Relaxed point defects in Al9Sc7O24 (Cm)

Each is one defect in a periodic cell, named by the atoms that it adds and removes. Nearby atoms may have rearranged, and its site needn't be the most stable one. Unless it was free, the lattice is the bulk crystal's, which may come from another functional.

One interstitial H atom (Al18HO48Sc14, net moment 1 μB), relaxed in r2SCAN with the lattice free:
81
Lattice="0.0583 0.0188 -9.8577 -5.1677 -7.2104 -4.8842 -5.1904 7.2451 -4.9121" pbc="T T T"
O -8.664 1.566 -16.407
O -8.784 -1.292 -16.2
O -6.124 1.431 -15.678
O -7.449 -3.59 -15.358
O -7.476 3.724 -15.345
Al -7.625 -1.785 -14.806
Al -7.804 1.827 -14.807
Sc -5.432 -3.529 -14.687
Sc -5.512 3.583 -14.642
O -8.123 0.019 -14.195
O -4.121 4.927 -13.794
O -6.696 -2.209 -13.271
O -6.732 2.285 -13.286
O -6.693 -4.931 -13.198
O -6.735 5.044 -13.194
O -5.385 0.037 -12.886
Sc -2.883 -3.623 -12.403
Sc -2.909 3.631 -12.447
Al -5.077 -5.357 -12.331
Al -5.112 -1.744 -12.301
Al -5.149 1.821 -12.292
Al -5.136 5.451 -12.303
Sc -7.396 0.025 -12.199
O -4.907 -3.531 -11.71
O -4.924 3.627 -11.7
O -8.666 -1.489 -11.497
O -8.679 1.536 -11.533
O -3.505 -1.298 -11.359
O -3.515 1.405 -11.365
O -6.163 -1.341 -10.751
O -6.176 1.403 -10.77
O -6.065 -5.758 -10.718
O -7.528 -3.591 -10.368
O -7.525 3.68 -10.427
H -5.369 -5.715 -10.023
Al -7.859 -1.761 -9.853
Sc -4.78 0.036 -9.897
Al -7.843 1.84 -9.905
Al -2.516 -1.752 -9.834
Al -10.23 0.091 -9.756
Al -2.525 1.842 -9.838
Sc -5.521 -3.394 -9.747
Sc -5.554 3.516 -9.74
Al -4.675 6.579 -9.718
O -8.355 0.039 -9.446
O -2.719 0.045 -9.263
O -4.188 -4.855 -8.989
O -4.188 4.971 -8.974
O -4.132 -2.136 -8.887
O -4.123 2.262 -8.883
O -6.766 2.217 -8.362
O -6.744 -4.973 -8.261
O -6.794 -2.132 -8.305
O -6.743 4.996 -8.264
O -0.199 0.038 -8.058
O -5.347 0.043 -7.896
Sc -2.927 -3.617 -7.502
Sc -2.911 3.668 -7.474
Al -5.112 -5.41 -7.431
Al -5.155 -1.743 -7.35
Sc -7.427 0.066 -7.38
Sc -2.216 -0.002 -7.291
Al -5.161 1.818 -7.35
Al -5.17 5.405 -7.31
O -4.944 -3.562 -6.816
O -4.955 3.611 -6.782
O -3.549 -1.33 -6.409
O -3.527 1.393 -6.422
O -6.041 -5.907 -5.799
O -6.153 -1.344 -5.829
O -0.904 -1.278 -5.802
O -6.049 5.978 -5.76
Sc -4.802 0.04 -5.012
Al -2.552 -1.778 -4.887
Al -2.596 1.838 -4.883
O -2.785 0.029 -4.318
O -4.171 -4.893 -4.01
O -4.143 -2.203 -3.956
O -4.177 2.23 -3.953
O -0.174 -0.043 -3.204
Sc -2.208 0.028 -2.364
